Relaxed point defects in Cu2MgSnTe4 (I-42m)

Each is one defect in a periodic cell, named by the atoms that it adds and removes. Nearby atoms may have rearranged, and its site needn't be the most stable one. Unless it was free, the lattice is the bulk crystal's, which may come from another functional.

Cu in place of one Sn atom (Cu13Mg6Sn5Te24, charge -3), relaxed in r2SCAN+rVV10:
48
Lattice="3.0986 -9.2959 -6.1495 3.0986 9.2959 -6.1495 9.2959 -3.0986 6.1495" pbc="T T T"
Mg 6.199 -0.003 -12.234
Cu 6.266 -3.06 -9.167
Cu 9.246 -0.079 -9.163
Cu 6.119 3.077 -9.158
Te 4.654 -4.634 -7.867
Te 7.633 -1.446 -7.741
Te 4.764 1.438 -7.742
Mg 9.22 -3.016 -6.234
Mg 3.192 3.025 -6.234
Sn 6.201 -6.228 -6.146
Mg 3.184 -3.001 -6.103
Cu 6.194 -0.012 -6.146
Sn 12.389 0.016 -6.116
Mg 9.192 2.996 -6.092
Sn 6.209 6.167 -6.144
Te 7.627 1.424 -4.559
Te 4.751 -1.444 -4.549
Te 4.642 -7.739 -4.359
Te 7.748 -4.626 -4.435
Te 10.82 -1.567 -4.427
Te 4.631 4.635 -4.421
Te 13.949 -4.631 -4.343
Cu 9.245 0.049 -3.152
Cu 6.258 3.054 -3.159
Cu 9.279 -6.198 -3.079
Cu 6.136 -3.057 -3.134
Cu 3.132 -0.071 -3.135
Cu 12.395 3.091 -3.059
Cu 9.282 6.188 -3.079
Cu 12.429 -3.017 -3.006
Te 7.748 -1.558 -1.781
Te 4.645 1.545 -1.787
Te 10.851 -10.863 -1.701
Te 7.732 -7.755 -1.724
Te 4.662 -4.664 -1.727
Te 10.846 -4.645 -1.727
Te 1.54 -1.534 -1.686
Te 10.847 1.506 -1.719
Te 7.716 4.645 -1.717
Mg 6.2 -0.001 -0.067
Sn 9.284 -3.093 0.005
Sn 9.341 3.132 -0.005
Te 10.88 -7.708 1.705
Te 7.715 -4.687 1.711
Te 4.658 -1.526 1.697
Te 10.87 -1.541 1.725
Te 7.74 1.547 1.692
Cu 9.304 -0.003 3.076

Cu in place of one Sn atom (Cu13Mg6Sn5Te24, charge -2, atomic moments summing to 0.8 μB), relaxed in r2SCAN+rVV10:
48
Lattice="3.0986 -9.2959 -6.1495 3.0986 9.2959 -6.1495 9.2959 -3.0986 6.1495" pbc="T T T"
Mg 6.201 -0.001 -12.24
Cu 6.261 -3.058 -9.173
Cu 9.246 -0.065 -9.17
Cu 6.12 3.073 -9.164
Te 4.652 -4.636 -7.876
Te 7.619 -1.428 -7.763
Te 4.781 1.421 -7.768
Sn 6.205 -6.219 -6.161
Mg 9.212 -3.005 -6.21
Mg 3.202 3.019 -6.216
Mg 3.174 -3.017 -6.106
Cu 6.193 -0.007 -6.138
Sn 12.397 0.015 -6.125
Mg 9.212 3.017 -6.091
Sn 6.208 6.18 -6.139
Te 4.753 -1.451 -4.559
Te 7.641 1.434 -4.562
Te 4.652 -7.722 -4.379
Te 7.732 -4.625 -4.437
Te 13.934 -4.646 -4.369
Te 10.831 -1.551 -4.421
Te 4.646 4.64 -4.413
Cu 9.273 -6.193 -3.085
Cu 6.119 -3.069 -3.121
Cu 3.129 -0.076 -3.13
Cu 9.245 0.046 -3.135
Cu 6.264 3.057 -3.144
Cu 12.395 3.085 -3.053
Cu 9.286 6.184 -3.073
Cu 12.429 -3.027 -3.01
Te 7.74 -1.565 -1.772
Te 4.645 1.541 -1.787
Te 10.855 -10.861 -1.705
Te 7.736 -7.751 -1.722
Te 4.651 -4.662 -1.719
Te 10.841 -4.648 -1.728
Te 1.543 -1.537 -1.692
Te 10.849 1.504 -1.719
Te 7.715 4.65 -1.712
Mg 6.194 -0.001 -0.059
Sn 9.281 -3.097 0.001
Sn 9.326 3.115 -0.005
Te 10.876 -7.716 1.716
Te 7.729 -4.677 1.722
Te 10.87 -1.554 1.714
Te 4.657 -1.525 1.721
Te 7.736 1.545 1.7
Cu 9.309 -0.008 3.069

Mg in place of one Te atom (Cu12Mg7Sn6Te23, charge +2), loosely relaxed in r2SCAN+rVV10:
48
Lattice="3.0986 -9.2959 -6.1495 3.0986 9.2959 -6.1495 9.2959 -3.0986 6.1495" pbc="T T T"
Cu 6.166 -3.164 -9.232
Cu 9.611 -0.257 -8.958
Cu 5.877 3.421 -8.976
Te 7.662 -1.46 -7.986
Te 4.675 1.478 -7.978
Te 4.725 -4.75 -7.808
Mg 9.278 -3.108 -6.265
Mg 3.181 -3.05 -6.3
Sn 12.375 -0.048 -6.167
Sn 6.213 0.04 -6.07
Mg 9.322 3.122 -6.062
Sn 6.156 6.132 -6.11
Sn 5.914 -6.477 -5.856
Te 7.699 -4.658 -4.597
Te 10.788 -1.552 -4.468
Te 13.942 -4.691 -4.438
Te 4.637 -1.545 -4.447
Te 7.723 1.605 -4.356
Te 4.625 4.59 -4.394
Mg 4.79 -7.562 -3.183
Cu 9.284 -6.126 -3.243
Cu 6.245 -3.113 -3.193
Cu 12.346 -3.121 -3.187
Cu 9.275 0.003 -3.096
Cu 3.156 0.055 -3.1
Cu 6.144 3.102 -2.964
Te 10.875 -10.76 -1.816
Te 7.77 -7.629 -1.77
Te 4.736 -4.666 -1.779
Te 10.832 -4.653 -1.808
Te 1.658 -1.579 -1.792
Te 7.741 -1.575 -1.779
Te 10.858 1.547 -1.78
Te 7.796 4.669 -1.772
Te 4.547 1.598 -1.614
Mg 12.087 5.859 -0.368
Sn 9.344 -3.07 -0.058
Mg 6.236 0.045 -0.11
Mg 12.401 0.007 -0.063
Sn 9.278 3.061 -0.04
Te 10.844 -7.661 1.585
Te 4.713 -1.561 1.632
Te 7.812 -4.604 1.71
Te 10.89 -1.54 1.687
Te 7.744 1.538 1.692
Cu 6.241 -3.073 3.044
Cu 9.379 0.061 3.006
Cu 9.328 -6.187 3.068

Mg in place of one Te atom (Cu12Mg7Sn6Te23, charge -2), relaxed in r2SCAN+rVV10:
48
Lattice="3.0986 -9.2959 -6.1495 3.0986 9.2959 -6.1495 9.2959 -3.0986 6.1495" pbc="T T T"
Cu 6.12 -3.131 -9.336
Cu 9.409 -0.367 -9.027
Cu 5.778 3.193 -8.999
Te 4.676 -4.674 -7.895
Te 7.636 -1.656 -7.859
Te 4.493 1.435 -7.787
Mg 3.143 -3.136 -6.202
Mg 9.449 -3.035 -6.244
Sn 6.181 -0.036 -6.068
Mg 9.26 3.046 -6.139
Mg 3.098 3.185 -6.117
Sn 6.039 -6.343 -5.989
Mg 3.367 -8.99 -5.688
Te 7.888 -4.569 -4.666
Te 13.958 -4.591 -4.493
Te 10.899 -1.485 -4.483
Te 4.708 4.737 -4.511
Te 4.592 -1.596 -4.371
Te 7.728 1.556 -4.371
Mg 4.783 -7.606 -3.539
Cu 9.224 -6.197 -3.222
Cu 6.28 -3.186 -3.238
Cu 12.314 -3.182 -3.142
Cu 3.07 0.024 -3.055
Cu 9.307 -0.021 -3.066
Cu 6.17 3.171 -3.078
Te 4.83 -5.004 -2.025
Te 7.513 -7.658 -1.923
Te 10.803 -4.745 -1.764
Te 7.708 -1.595 -1.761
Te 7.837 4.657 -1.795
Te 4.626 1.615 -1.736
Te 10.853 1.576 -1.741
Te 1.345 -1.251 -1.623
Sn 3.132 -3.081 -0.328
Sn 9.346 -9.258 -0.212
Sn 9.329 -3.101 -0.057
Mg 6.142 0.016 -0.072
Sn 9.282 3.088 0.031
Te 7.735 -4.648 1.636
Te 10.808 -7.658 1.703
Te 4.682 -1.602 1.657
Te 10.86 -1.525 1.666
Te 7.701 1.467 1.716
Cu 9.302 -6.065 3.125
Cu 6.324 -3.043 3.075
Cu 9.297 -0.026 3.08
Te 8.003 -1.704 4.526

Mg in place of one Te atom (Cu12Mg7Sn6Te23, charge -4), relaxed in r2SCAN+rVV10:
48
Lattice="3.0986 -9.2959 -6.1495 3.0986 9.2959 -6.1495 9.2959 -3.0986 6.1495" pbc="T T T"
Cu 6.226 -3.05 -9.383
Cu 5.754 3.309 -9.147
Mg 7.454 1.252 -8.926
Te 7.869 -1.567 -8.025
Te 4.735 -4.542 -7.867
Te 4.562 1.498 -7.855
Mg 9.366 -3.096 -6.299
Mg 3.152 3.185 -6.193
Mg 3.21 -3.076 -6.075
Sn 5.835 -0.54 -6.004
Mg 9.202 2.828 -5.99
Sn 5.895 -6.427 -5.947
Mg 3.498 -8.779 -5.513
Te 7.819 -4.647 -4.652
Te 4.727 4.76 -4.63
Te 14.011 -4.484 -4.481
Te 10.815 -1.538 -4.531
Te 7.5 1.341 -4.449
Te 4.232 -1.904 -3.776
Cu 6.495 -9.567 -3.185
Cu 9.278 -6.177 -3.168
Cu 6.136 3.167 -3.18
Cu 6.272 -3.322 -3.116
Cu 12.327 -3.114 -3.136
Cu 9.251 -0.025 -3.129
Cu 12.325 3.257 -2.97
Cu 2.935 0.133 -2.872
Te 7.589 -7.685 -1.865
Te 4.856 -5.241 -1.927
Te 7.752 -1.661 -1.79
Te 10.801 1.537 -1.754
Te 7.811 4.632 -1.829
Te 10.882 -4.714 -1.732
Te 4.613 1.676 -1.695
Te 11.152 -10.988 -1.585
Te 1.117 -1.121 -1.505
Sn 3.112 -3.048 -0.583
Sn 9.303 -9.335 -0.216
Mg 6.218 0.044 -0.157
Sn 9.346 -3.109 -0.016
Sn 9.322 3.141 0.053
Te 4.809 -1.662 1.459
Te 10.679 -7.605 1.618
Te 7.687 -4.676 1.626
Te 10.894 -1.47 1.67
Te 7.713 1.469 1.721
Cu 6.332 -3.038 3.093
Cu 9.349 0.044 3.137

Mg in place of one Te atom (Cu12Mg7Sn6Te23, charge -1, atomic moments summing to 0.4 μB), relaxed in r2SCAN+rVV10:
48
Lattice="3.0986 -9.2959 -6.1495 3.0986 9.2959 -6.1495 9.2959 -3.0986 6.1495" pbc="T T T"
Cu 6.143 -3.162 -9.299
Cu 9.49 -0.353 -8.976
Cu 5.799 3.249 -8.982
Te 4.674 -4.696 -7.872
Te 7.631 -1.588 -7.902
Te 4.534 1.437 -7.846
Mg 9.4 -3.041 -6.255
Mg 3.126 -3.126 -6.206
Sn 6.171 -0.017 -6.062
Mg 9.259 3.055 -6.111
Mg 3.109 3.175 -6.149
Sn 5.999 -6.406 -6.013
Mg 3.311 -9.051 -5.767
Te 7.809 -4.616 -4.697
Te 10.884 -1.499 -4.49
Te 4.704 4.713 -4.502
Te 13.959 -4.629 -4.442
Te 4.589 -1.593 -4.385
Te 7.72 1.553 -4.361
Mg 4.871 -7.544 -3.453
Cu 9.227 -6.18 -3.255
Cu 6.266 -3.188 -3.246
Cu 12.304 -3.181 -3.144
Cu 3.069 0.02 -3.068
Cu 9.3 -0.029 -3.074
Cu 6.16 3.153 -3.061
Te 4.824 -4.965 -1.986
Te 7.536 -7.612 -1.908
Te 10.789 -4.736 -1.778
Te 7.706 -1.605 -1.778
Te 10.847 1.567 -1.751
Te 7.813 4.658 -1.79
Te 4.615 1.592 -1.724
Te 1.367 -1.278 -1.632
Sn 3.131 -3.078 -0.274
Sn 9.338 -9.271 -0.201
Sn 9.324 -3.097 -0.059
Mg 6.181 0.022 -0.068
Sn 9.297 3.103 -0.002
Te 7.739 -4.636 1.643
Te 10.795 -7.651 1.703
Te 4.709 -1.583 1.667
Te 10.873 -1.524 1.65
Te 7.74 1.505 1.709
Cu 9.286 -6.073 3.125
Cu 6.307 -3.062 3.086
Cu 9.309 -0.029 3.068
Te 7.99 -1.699 4.51

Mg in place of one Te atom (Cu12Mg7Sn6Te23, charge -3, atomic moments summing to 0.4 μB), relaxed in r2SCAN+rVV10:
48
Lattice="3.0986 -9.2959 -6.1495 3.0986 9.2959 -6.1495 9.2959 -3.0986 6.1495" pbc="T T T"
Cu 6.243 -3.139 -9.347
Cu 5.789 3.272 -9.142
Mg 7.6 1.317 -8.818
Te 7.867 -1.483 -8.164
Te 4.629 1.423 -7.873
Te 4.736 -4.59 -7.807
Mg 9.318 -3.046 -6.365
Mg 3.19 3.142 -6.217
Mg 3.173 -3.081 -6.061
Sn 5.881 -0.591 -5.964
Mg 9.201 2.871 -5.978
Sn 5.885 -6.478 -5.909
Mg 3.309 -8.847 -5.517
Te 7.764 -4.61 -4.704
Te 10.808 -1.539 -4.558
Te 4.747 4.725 -4.624
Te 7.51 1.35 -4.452
Te 13.94 -4.612 -4.394
Te 4.196 -1.835 -3.8
Cu 6.652 -9.58 -3.162
Cu 9.268 -6.106 -3.235
Cu 6.235 -3.272 -3.163
Cu 6.139 3.139 -3.152
Cu 12.298 -3.105 -3.137
Cu 9.255 -0.031 -3.145
Cu 12.333 3.237 -2.946
Cu 2.876 0.159 -2.836
Te 7.592 -7.608 -1.886
Te 4.857 -5.185 -1.928
Te 7.753 -1.658 -1.814
Te 10.809 1.515 -1.753
Te 7.796 4.632 -1.827
Te 10.856 -4.7 -1.725
Te 4.588 1.671 -1.678
Te 11.131 -10.978 -1.6
Te 1.103 -1.13 -1.465
Sn 3.108 -3.033 -0.53
Sn 9.282 -9.316 -0.232
Mg 6.254 0.063 -0.176
Sn 9.33 -3.095 -0.015
Sn 9.321 3.135 -0.005
Te 4.891 -1.68 1.444
Te 10.672 -7.645 1.643
Te 7.718 -4.683 1.641
Te 10.887 -1.458 1.66
Te 7.741 1.534 1.699
Cu 6.34 -3.075 3.113
Cu 9.348 0.064 3.125

Mg in place of one Cu atom (Cu11Mg7Sn6Te24, charge +1), relaxed in r2SCAN+rVV10:
48
Lattice="3.0986 -9.2959 -6.1495 3.0986 9.2959 -6.1495 9.2959 -3.0986 6.1495" pbc="T T T"
Cu 6.179 -3.106 -9.237
Cu 9.312 -0.047 -9.18
Mg 6.19 3.095 -9.225
Te 4.635 -4.656 -7.898
Te 7.735 -1.576 -7.881
Te 4.543 1.443 -7.765
Sn 6.242 -6.157 -6.193
Mg 9.303 -3.105 -6.152
Mg 3.131 -3.046 -6.213
Sn 12.358 -0.047 -6.186
Sn 6.255 -0.036 -6.101
Mg 9.344 3.071 -6.097
Sn 6.174 6.224 -6.099
Te 4.729 -7.857 -4.542
Te 7.757 -4.646 -4.413
Te 13.949 -4.647 -4.432
Te 4.648 -1.553 -4.415
Te 10.825 -1.539 -4.41
Te 7.754 1.566 -4.396
Te 4.65 4.643 -4.399
Cu 9.279 -6.224 -3.089
Cu 6.257 -3.05 -3.103
Cu 12.352 -3.137 -3.125
Cu 3.104 0.001 -3.082
Cu 9.299 0.02 -3.065
Cu 6.201 3.102 -3.059
Cu 9.28 6.19 -3.077
Cu 12.361 3.129 -3.033
Te 10.837 -10.851 -1.753
Te 10.811 -4.66 -1.756
Te 1.574 -1.568 -1.751
Te 7.725 -7.746 -1.731
Te 7.768 -1.527 -1.714
Te 4.655 1.539 -1.74
Te 10.85 1.549 -1.712
Te 7.748 4.648 -1.722
Te 4.761 -4.56 -1.622
Mg 12.357 6.144 -0.073
Sn 9.305 -3.098 0.004
Mg 6.199 0.005 -0.007
Sn 9.288 3.097 0.007
Mg 12.355 0.027 0.05
Te 10.752 -7.641 1.61
Te 7.746 -4.63 1.748
Te 10.84 -1.556 1.75
Te 4.668 -1.54 1.739
Te 7.74 1.541 1.729
Cu 9.286 -0.005 3.064

Sn in place of one Te atom (Cu12Mg6Sn7Te23, charge -2), relaxed in r2SCAN+rVV10:
48
Lattice="3.0986 -9.2959 -6.1495 3.0986 9.2959 -6.1495 9.2959 -3.0986 6.1495" pbc="T T T"
Cu 6.162 -3.132 -9.283
Cu 9.269 -0.198 -9.296
Cu 5.974 3.021 -9.248
Te 7.702 -1.622 -7.878
Te 4.685 -4.652 -7.846
Te 4.526 1.486 -7.819
Mg 9.401 -3.03 -6.198
Mg 3.129 -3.125 -6.135
Sn 6.207 -0.008 -6.146
Mg 3.095 3.145 -6.108
Mg 3.19 -9.179 -6.007
Sn 6.118 -6.298 -6.01
Te 7.848 -4.573 -4.567
Te 10.901 -1.498 -4.457
Te 4.701 4.71 -4.487
Te 13.946 -4.63 -4.443
Te 4.653 -1.547 -4.4
Te 7.772 1.572 -4.449
Sn 4.674 -7.718 -4.079
Cu 9.194 -6.213 -3.126
Cu 6.217 -3.193 -3.136
Cu 12.327 -3.168 -3.089
Cu 3.111 0.025 -3.051
Cu 9.286 -0.018 -3.086
Cu 6.212 3.134 -3.107
Cu 12.361 3.187 -2.993
Te 7.566 -7.8 -1.912
Te 4.601 -4.832 -1.93
Te 7.793 4.652 -1.753
Te 10.798 -4.732 -1.722
Te 7.712 -1.581 -1.744
Te 4.667 1.609 -1.728
Te 10.827 1.553 -1.712
Te 10.904 -10.848 -1.637
Te 1.531 -1.454 -1.648
Mg 6.175 -6.215 -0.122
Sn 3.271 -3.073 -0.094
Sn 9.317 -9.11 -0.048
Sn 9.313 -3.092 -0.011
Mg 6.18 0.028 -0.028
Sn 9.283 3.101 0.032
Te 7.725 -4.686 1.639
Te 10.842 -1.531 1.74
Te 7.727 1.533 1.743
Te 10.843 -7.624 1.818
Te 4.783 -1.558 1.769
Cu 6.313 -3.124 3.114
Cu 9.298 0.013 3.119

Sn in place of one Te atom (Cu12Mg6Sn7Te23, charge -1, atomic moments summing to 0.6 μB), relaxed in r2SCAN+rVV10:
48
Lattice="3.0986 -9.2959 -6.1495 3.0986 9.2959 -6.1495 9.2959 -3.0986 6.1495" pbc="T T T"
Cu 6.149 -3.136 -9.29
Cu 9.297 -0.193 -9.166
Cu 5.975 3.066 -9.135
Te 4.682 -4.661 -7.859
Te 7.675 -1.624 -7.875
Te 4.532 1.467 -7.816
Mg 3.148 -3.103 -6.163
Mg 9.398 -3.045 -6.207
Sn 6.206 -0.008 -6.12
Mg 3.086 3.142 -6.116
Mg 3.173 -9.209 -6.026
Sn 6.126 -6.29 -6.031
Te 7.839 -4.575 -4.562
Te 13.932 -4.639 -4.453
Te 10.886 -1.505 -4.455
Te 4.693 4.701 -4.479
Te 4.648 -1.547 -4.393
Te 7.768 1.57 -4.434
Sn 4.648 -7.737 -4.091
Cu 9.216 -6.2 -3.136
Cu 6.229 -3.173 -3.14
Cu 12.325 -3.167 -3.099
Cu 3.106 0.025 -3.056
Cu 9.286 -0.017 -3.081
Cu 6.207 3.131 -3.105
Te 4.639 -4.778 -1.867
Te 7.643 -7.774 -1.839
Te 7.791 4.66 -1.774
Te 10.904 -10.857 -1.674
Te 10.801 -4.719 -1.729
Te 7.724 -1.581 -1.744
Te 1.532 -1.474 -1.675
Te 10.837 1.549 -1.729
Te 4.659 1.608 -1.734
Mg 6.19 -6.211 -0.072
Sn 3.203 -3.084 -0.09
Mg 6.195 0.039 -0.051
Sn 9.328 -9.193 -0.045
Sn 9.321 -3.089 -0.015
Sn 9.281 3.098 0.006
Te 7.74 -4.66 1.67
Te 4.714 -1.531 1.715
Te 10.844 -1.531 1.737
Te 7.732 1.538 1.727
Te 10.865 -7.67 1.763
Cu 9.291 -6.138 3.123
Cu 6.272 -3.077 3.074
Cu 9.294 0.015 3.103

Sn in place of one Cu atom (Cu11Mg6Sn7Te24, charge +3), loosely relaxed in r2SCAN+rVV10:
48
Lattice="3.0986 -9.2959 -6.1495 3.0986 9.2959 -6.1495 9.2959 -3.0986 6.1495" pbc="T T T"
Cu 6.176 -3.107 -9.238
Sn 6.195 3.074 -9.201
Cu 9.334 -0.044 -9.144
Te 4.624 -4.658 -7.926
Te 7.736 -1.581 -7.893
Te 4.478 1.403 -7.727
Sn 6.28 -6.086 -6.233
Mg 9.304 -3.111 -6.157
Mg 3.189 -3.028 -6.23
Sn 12.337 -0.138 -6.224
Sn 6.314 -0.067 -6.066
Mg 9.38 3.012 -6.068
Sn 6.121 6.269 -6.047
Te 4.769 -7.885 -4.568
Te 7.777 -4.655 -4.397
Te 13.945 -4.661 -4.434
Te 4.636 -1.531 -4.408
Te 10.802 -1.546 -4.395
Te 7.736 1.589 -4.369
Te 4.652 4.631 -4.366
Cu 6.262 -3.045 -3.153
Cu 9.315 -6.221 -3.09
Cu 12.343 -3.151 -3.149
Cu 3.094 0.008 -3.078
Cu 9.27 0.015 -3.073
Cu 9.293 6.188 -3.075
Cu 6.195 3.103 -3.014
Cu 12.341 3.129 -3.001
Te 10.872 -10.846 -1.802
Te 1.573 -1.561 -1.756
Te 7.773 -7.74 -1.723
Te 10.827 -4.661 -1.741
Te 7.739 -1.534 -1.72
Te 4.633 1.534 -1.736
Te 10.814 1.545 -1.715
Te 7.753 4.664 -1.728
Te 4.804 -4.515 -1.603
Mg 12.294 6.109 -0.102
Sn 9.301 -3.09 -0.012
Mg 6.199 0.023 -0.005
Sn 9.266 3.109 0.001
Mg 12.303 0.104 0.085
Te 10.726 -7.634 1.608
Te 7.761 -4.632 1.732
Te 10.849 -1.577 1.729
Te 4.672 -1.529 1.742
Te 7.748 1.547 1.715
Cu 9.309 -0.002 3.006

Sn in place of one Cu atom (Cu11Mg6Sn7Te24, charge +2, atomic moments summing to 0.7 μB), loosely relaxed in r2SCAN+rVV10:
48
Lattice="3.0986 -9.2959 -6.1495 3.0986 9.2959 -6.1495 9.2959 -3.0986 6.1495" pbc="T T T"
Cu 6.175 -3.109 -9.247
Cu 9.331 -0.068 -9.151
Sn 6.195 3.075 -9.206
Te 4.63 -4.661 -7.924
Te 7.728 -1.586 -7.89
Te 4.413 1.332 -7.676
Mg 3.167 -3.016 -6.258
Sn 6.269 -6.128 -6.239
Mg 9.301 -3.104 -6.155
Sn 12.322 -0.073 -6.224
Sn 6.285 -0.074 -6.065
Sn 6.163 6.273 -6.051
Mg 9.386 3.042 -6.027
Te 4.812 -7.968 -4.638
Te 13.95 -4.661 -4.449
Te 7.752 -4.649 -4.421
Te 4.636 -1.561 -4.408
Te 10.82 -1.539 -4.409
Te 7.746 1.565 -4.372
Te 4.667 4.644 -4.382
Cu 12.318 -3.186 -3.161
Cu 9.257 -6.238 -3.107
Cu 6.287 -3.021 -3.128
Cu 3.114 0.017 -3.094
Cu 9.307 0.023 -3.067
Cu 9.289 6.195 -3.056
Cu 6.211 3.107 -3.042
Cu 12.34 3.138 -2.988
Te 10.847 -10.827 -1.771
Te 10.779 -4.679 -1.766
Te 1.605 -1.573 -1.768
Te 4.663 1.54 -1.753
Te 7.708 -7.73 -1.73
Te 7.78 -1.514 -1.71
Te 10.835 1.548 -1.697
Te 7.751 4.66 -1.722
Te 4.883 -4.469 -1.531
Mg 12.31 6.098 -0.135
Sn 9.309 -3.094 0.001
Mg 6.201 0.014 -0.013
Sn 9.266 3.1 0.007
Mg 12.322 0.073 0.098
Te 10.675 -7.552 1.546
Te 7.731 1.548 1.72
Te 7.766 -4.607 1.77
Te 10.833 -1.562 1.753
Te 4.695 -1.527 1.755
Cu 9.284 0.007 3.033

Sn in place of one Mg atom (Cu32Mg15Sn17Te64, charge +2), relaxed in r2SCAN+rVV10:
128
Lattice="0 -12.3945 -12.2989 -12.3945 0 -12.2989 12.3945 0 -12.2989" pbc="T T T"
Cu -0.016 -9.293 -33.801
Te -1.565 -10.845 -32.461
Mg 3.093 -9.299 -30.729
Te -4.638 -10.85 -29.01
Te 1.547 -10.848 -29.014
Te -1.549 -7.755 -29.008
Cu 0.002 -9.303 -27.668
Cu 6.18 -9.299 -27.672
Cu 3.096 -6.213 -27.671
Te -7.72 -10.87 -26.338
Te -1.541 -10.857 -26.33
Te 4.644 -10.852 -26.326
Te 1.546 -7.751 -26.326
Te -4.655 -7.741 -26.329
Te -1.524 -4.668 -26.337
Sn -3.099 -9.303 -24.612
Sn 3.096 -9.301 -24.593
Mg -6.195 -6.199 -24.595
Mg 0.001 -6.23 -24.593
Mg 6.198 -6.203 -24.589
Sn 0.001 -0.006 -24.596
Sn 9.244 -9.26 -24.537
Sn 3.143 -3.152 -24.537
Te 7.718 -10.862 -22.855
Te -4.647 -10.844 -22.87
Te 1.545 -10.848 -22.863
Te -7.753 -7.755 -22.858
Te -1.554 -7.754 -22.874
Te 4.646 -7.744 -22.868
Te 1.527 -4.663 -22.854
Te -4.645 -4.644 -22.854
Te -10.821 -10.817 -22.835
Te -1.584 -1.579 -22.836
Cu -3.097 -12.393 -21.531
Cu -6.195 -9.301 -21.527
Cu -0.009 -9.301 -21.53
Cu 6.179 -9.297 -21.506
Cu -3.102 -6.213 -21.529
Cu 3.094 -6.207 -21.51
Cu 9.284 -6.197 -21.517
Cu -0.002 -3.107 -21.5
Cu 6.19 -3.101 -21.516
Cu -3.117 0.001 -21.5
Cu 3.09 -0.013 -21.491
Te 4.626 -10.852 -20.183
Te -7.749 -10.831 -20.168
Te -1.557 -10.843 -20.184
Te -4.647 -7.755 -20.182
Te 1.55 -7.767 -20.182
Te 7.746 -7.756 -20.173
Te -10.83 -7.749 -20.172
Te -7.753 -4.653 -20.184
Te -1.574 -4.659 -20.168
Te 4.637 -4.647 -20.173
Te -4.655 -1.576 -20.166
Te 1.547 -1.564 -20.153
Sn 6.196 -12.369 -18.45
Mg -3.098 -9.3 -18.458
Sn -6.2 -6.203 -18.456
Sn 0.025 -6.202 -18.452
Sn 6.195 -6.198 -18.452
Sn 12.364 -6.2 -18.454
Mg 9.286 -3.109 -18.455
Sn 6.196 -0.032 -18.451
Mg 3.108 -9.288 -18.447
Mg 9.284 -9.283 -18.434
Mg -3.098 -3.103 -18.428
Mg 3.111 -3.112 -18.427
Sn -0.008 -0.001 -18.433
Te 1.549 -10.856 -16.734
Te -4.661 -10.832 -16.728
Te -7.751 -7.748 -16.718
Te -1.566 -7.741 -16.726
Te 4.646 -7.749 -16.723
Te -10.83 -4.661 -16.731
Te -4.651 -4.658 -16.718
Te 1.545 -4.644 -16.709
Te 7.748 -4.648 -16.725
Te -7.736 -1.568 -16.727
Te -1.558 -1.553 -16.714
Te 4.639 -1.549 -16.705
Cu 3.109 -12.393 -15.392
Cu 0.005 -9.298 -15.399
Cu 6.204 -9.295 -15.387
Cu -3.104 -6.195 -15.371
Cu 3.097 -6.198 -15.383
Cu 9.294 -6.201 -15.382
Cu -6.185 -3.106 -15.373
Cu -0.012 -3.1 -15.373
Cu 6.193 -3.106 -15.382
Cu -3.099 -0.008 -15.366
Cu 3.088 -0.002 -15.367
Te -1.581 -10.819 -14.061
Te -10.813 -1.585 -14.062
Te -4.649 -7.759 -14.048
Te 1.527 -7.734 -14.04
Te -7.749 -4.65 -14.048
Te -1.552 -4.653 -14.029
Te 4.656 -4.661 -14.028
Te -4.652 -1.553 -14.028
Te 1.534 -1.55 -14.033
Te 7.725 -1.532 -14.038
Sn 3.146 -9.257 -12.367
Sn 9.249 -3.15 -12.366
Mg -0.003 -6.174 -12.297
Sn -3.099 -3.102 -12.296
Sn 3.09 -3.105 -12.314
Mg -6.167 -0.006 -12.289
Mg 0.001 -0.002 -12.292
Mg 6.163 -0.007 -12.294
Te -1.541 -7.734 -10.56
Te -4.659 -4.65 -10.57
Te 1.546 -4.65 -10.572
Te 4.638 -1.56 -10.575
Te -7.741 -1.532 -10.557
Te -1.549 -1.549 -10.568
Cu 3.096 -6.194 -9.232
Cu -0.002 -3.101 -9.233
Cu 6.182 -3.104 -9.229
Cu 3.092 -0.012 -9.234
Te -1.558 -4.641 -7.892
Te -4.637 -1.555 -7.89
Te 1.554 -1.563 -7.886
Mg 3.099 -3.1 -6.16
Sn 0.001 -0.004 -6.177
Te -1.552 -1.547 -4.438
Cu -0.006 -3.103 -3.101
Cu -3.108 -0.008 -3.095
